Relaxed crystal structures

Hg3Se2S (Cc), relaxed in r2SCAN+rVV10:
{"group": "Cc", "cell": {"a": 7.42, "b": 12.857, "c": 7.419, "beta": 109.44}, "sites": [["Hg", "4a", 0, 0.0778, 0], ["Hg", "4a", 0.0017, 0.2431, 0.5148], ["Hg", "4a", 0.0131, 0.4165, 0.0179], ["Se", "4a", 0.3795, 0.0848, 0.1369], ["Se", "4a", 0.3805, 0.2529, 0.6354], ["S", "4a", 0.3791, 0.4192, 0.1351]]}

HgS5 (P-4b2), relaxed in r2SCAN+rVV10:
{"group": "P-4b2", "cell": {"a": 9.884, "c": 7.168}, "sites": [["Hg", "2a", 0, 0, 0], ["Hg", "2b", 0, 0, 0.5], ["S", "8i", 0.0912, 0.1658, 0.251], ["S", "8i", 0.7971, 0.2924, 0.2336], ["S", "4g", 0.8786, 0.3786, 0]]}

HgS3 (C2), relaxed in r2SCAN+rVV10:
{"group": "C2", "cell": {"a": 7.246, "b": 4.25, "c": 6.688, "beta": 113.6}, "sites": [["Hg", "2b", 0, 0.03, 0.5], ["S", "4c", 0.1705, 0.0566, 0.2556], ["S", "2a", 0, 0.3443, 0]]}

HgSe3 (C2), relaxed in r2SCAN+rVV10:
{"group": "C2", "cell": {"a": 7.569, "b": 4.197, "c": 7.154, "beta": 111.59}, "sites": [["Hg", "2b", 0, 0.03, 0.5], ["Se", "4c", 0.1794, 0.051, 0.2624], ["Se", "2a", 0, 0.4009, 0]]}

HgSe (Pm-3n), relaxed in r2SCAN+rVV10:
{"group": "Pm-3n", "cell": {"a": 7.574}, "sites": [["Hg", "6c", 0.25, 0, 0.5], ["Se", "6d", 0.25, 0.5, 0]]}

HgSe (Pmma), relaxed in r2SCAN+rVV10:
{"group": "Pmma", "cell": {"a": 21.697, "b": 4.282, "c": 6.37}, "sites": [["Hg", "4i", 0.0369, 0, 0.1627], ["Se", "4j", 0.0512, 0.5, 0.4308], ["Hg", "4j", 0.1585, 0.5, 0.703], ["Se", "4i", 0.149, 0, 0.9415], ["Hg", "2e", 0.25, 0, 0.1671], ["Se", "2f", 0.25, 0.5, 0.4265]]}

HgSe (Pm), relaxed in r2SCAN+rVV10:
{"group": "Pm", "cell": {"a": 11.858, "b": 4.342, "c": 17.274, "beta": 88.55}, "sites": [["Hg", "1a", 0.019, 0, 0.981], ["Se", "1b", 0.1146, 0.5, 0.0229], ["Hg", "1b", 0.2848, 0.5, 0.1492], ["Se", "1a", 0.3884, 0, 0.1128], ["Hg", "1a", 0.011, 0, 0.2985], ["Se", "1b", 0.1194, 0.5, 0.2564], ["Hg", "1a", 0.535, 0, 0.2259], ["Se", "1b", 0.6611, 0.5, 0.2273], ["Hg", "1b", 0.2674, 0.5, 0.3763], ["Se", "1a", 0.3928, 0, 0.3646], ["Hg", "1b", 0.7087, 0.5, 0.3694], ["Se", "1a", 0.8479, 0, 0.3956], ["Hg", "1a", -0.0039, 0, 0.5082], ["Se", "1b", 0.1253, 0.5, 0.5019], ["Hg", "1a", 0.4773, 0, 0.5047], ["Se", "1b", 0.6105, 0.5, 0.5063], ["Hg", "1b", 0.2144, 0.5, 0.6405], ["Se", "1a", 0.3481, 0, 0.6308], ["Hg", "1b", 0.7474, 0.5, 0.6236], ["Se", "1a", 0.8747, 0, 0.6407], ["Hg", "1a", -0.0065, 0, 0.7696], ["Se", "1b", 0.121, 0.5, 0.7801], ["Hg", "1a", 0.4515, 0, 0.7611], ["Se", "1b", 0.5939, 0.5, 0.7415], ["Hg", "1b", 0.2735, 0.5, 0.9061], ["Se", "1a", 0.3964, 0, 0.9048], ["Hg", "1b", 0.7397, 0.5, 0.8443], ["Se", "1a", 0.8401, 0, 0.8953]]}

HgSe (P1), no spin, relaxed in r2SCAN+rVV10:
{"group": "P1", "cell": {"a": 12.276, "b": 4.256, "c": 16.99, "alpha": 89.04, "beta": 89.55, "gamma": 89.31}, "sites": [["Hg", "1a", 0.019, 0.06, 0.981], ["Se", "1a", 0.116, 0.5557, 0.0376], ["Hg", "1a", 0.515, 0.1098, 0.0037], ["Se", "1a", 0.6271, 0.5954, 0.0448], ["Hg", "1a", 0.2543, 0.4377, 0.1892], ["Se", "1a", 0.3698, -0.0005, 0.1366], ["Hg", "1a", 0.9832, 0.4173, 0.3237], ["Se", "1a", 0.1253, 0.7731, 0.2707], ["Hg", "1a", 0.5296, 0.0479, 0.2364], ["Se", "1a", 0.6586, 0.5391, 0.2487], ["Hg", "1a", 0.2625, 0.6752, 0.4044], ["Se", "1a", 0.3912, 0.1458, 0.377], ["Hg", "1a", 0.6701, 0.5291, 0.3948], ["Se", "1a", 0.8546, 1.0451, 0.3866], ["Hg", "1a", -0.0143, -0.0817, 0.5012], ["Se", "1a", 0.132, 0.4895, 0.519], ["Hg", "1a", 0.4938, 0.0463, 0.5089], ["Se", "1a", 0.6247, 0.568, 0.5379], ["Hg", "1a", 0.233, 0.6582, 0.6519], ["Se", "1a", 0.3662, 0.1291, 0.637], ["Hg", "1a", 0.7577, 0.7091, 0.6774], ["Se", "1a", 0.8799, 0.1519, 0.6308], ["Hg", "1a", 0.011, 0.0848, 0.7492], ["Se", "1a", 0.1275, 0.5861, 0.7845], ["Hg", "1a", 0.4945, -0.0283, 0.7491], ["Se", "1a", 0.6247, 0.512, 0.7817], ["Hg", "1a", 0.2603, 0.6118, 0.926], ["Se", "1a", 0.3764, 0.0986, 0.8877], ["Hg", "1a", 0.7485, 0.6217, 0.923], ["Se", "1a", 0.8661, 0.1086, 0.8804]]}

HgSe (P1), relaxed in r2SCAN+rVV10:
{"group": "P1", "cell": {"a": 12.335, "b": 4.249, "c": 21.203, "alpha": 88.58, "beta": 89.46, "gamma": 89.44}, "sites": [["Hg", "1a", 0.019, 0.06, 0.9848], ["Se", "1a", 0.1141, 0.5582, 0.0313], ["Hg", "1a", 0.5126, 0.0992, -0.0022], ["Se", "1a", 0.6234, 0.5833, 0.0332], ["Hg", "1a", 0.2575, 0.4502, 0.1502], ["Se", "1a", 0.372, 1.0109, 0.1084], ["Hg", "1a", 0.9865, 0.4248, 0.2579], ["Se", "1a", 0.1282, 0.7829, 0.2155], ["Hg", "1a", 0.5326, 0.0604, 0.1869], ["Se", "1a", 0.6613, 0.5513, 0.1971], ["Hg", "1a", 0.2654, 0.688, 0.3217], ["Se", "1a", 0.3944, 0.1592, 0.3], ["Hg", "1a", 0.6728, 0.5377, 0.3142], ["Se", "1a", 0.8571, 0.0525, 0.3083], ["Hg", "1a", 0.9878, 0.9187, 0.3998], ["Se", "1a", 0.1353, 0.4947, 0.4134], ["Hg", "1a", 0.4954, 0.0453, 0.4053], ["Se", "1a", 0.6269, 0.5706, 0.4289], ["Hg", "1a", 0.2333, 0.6681, 0.5195], ["Se", "1a", 0.3685, 0.1345, 0.508], ["Hg", "1a", 0.759, 0.7286, 0.539], ["Se", "1a", 0.8838, 0.1664, 0.5024], ["Hg", "1a", 0.0084, 0.0649, 0.599], ["Se", "1a", 0.1279, 0.5747, 0.6251], ["Hg", "1a", 0.4936, 0.9463, 0.5967], ["Se", "1a", 0.6294, 0.506, 0.6221], ["Hg", "1a", 0.2552, 0.6717, 0.7346], ["Se", "1a", 0.3772, 0.1399, 0.7033], ["Hg", "1a", 0.7495, 0.6435, 0.7327], ["Se", "1a", 0.8711, 0.1236, 0.7043], ["Hg", "1a", 0.0064, 0.0387, 0.7952], ["Se", "1a", 0.1245, 0.5499, 0.8265], ["Hg", "1a", 0.506, 0.0576, 0.7976], ["Se", "1a", 0.622, 0.5643, 0.8284], ["Hg", "1a", 0.2581, 0.5917, 0.9414], ["Se", "1a", 0.3705, 0.087, 0.9078], ["Hg", "1a", 0.753, 0.6509, 0.9402], ["Se", "1a", 0.8691, 0.1294, 0.9033]]}

HgSe (C2/c), relaxed in PBEsol:
{"group": "C2/c", "cell": {"a": 6.239, "b": 5.921, "c": 31.506, "beta": 94.02}, "sites": [["Hg", "4a", 0, 0, 0.5], ["Hg", "8f", 0.2869, 0.4633, 0.2995], ["Hg", "8f", 0.2657, 0.942, 0.3984], ["Se", "4e", 0, 0.224, 0.25], ["Se", "8f", 0.525, 0.1865, 0.3484], ["Se", "8f", 0.1062, 0.2686, 0.4446]]}

HgSe (C2/c), relaxed in r2SCAN+rVV10:
{"group": "C2/c", "cell": {"a": 6.766, "b": 4.814, "c": 19.929, "beta": 98.14}, "sites": [["Hg", "4a", 0, 0, 0.5], ["Hg", "8f", 0.2183, 1.0073, 0.3345], ["Se", "4e", 0, 0.6874, 0.25], ["Se", "8f", 0.0675, 0.3583, 0.4153]]}

HgSe (C2/c), relaxed in r2SCAN+rVV10:
{"group": "C2/c", "cell": {"a": 6.224, "b": 5.544, "c": 32.022, "beta": 93.03}, "sites": [["Hg", "4a", 0, 0, 0.5], ["Hg", "8f", 0.363, 0.4942, 0.2999], ["Hg", "8f", 0.1975, 0.9828, 0.3997], ["Se", "4e", 0, 0.3129, 0.25], ["Se", "8f", 0.5263, 0.1707, 0.3492], ["Se", "8f", 0.067, 0.3215, 0.4478]]}
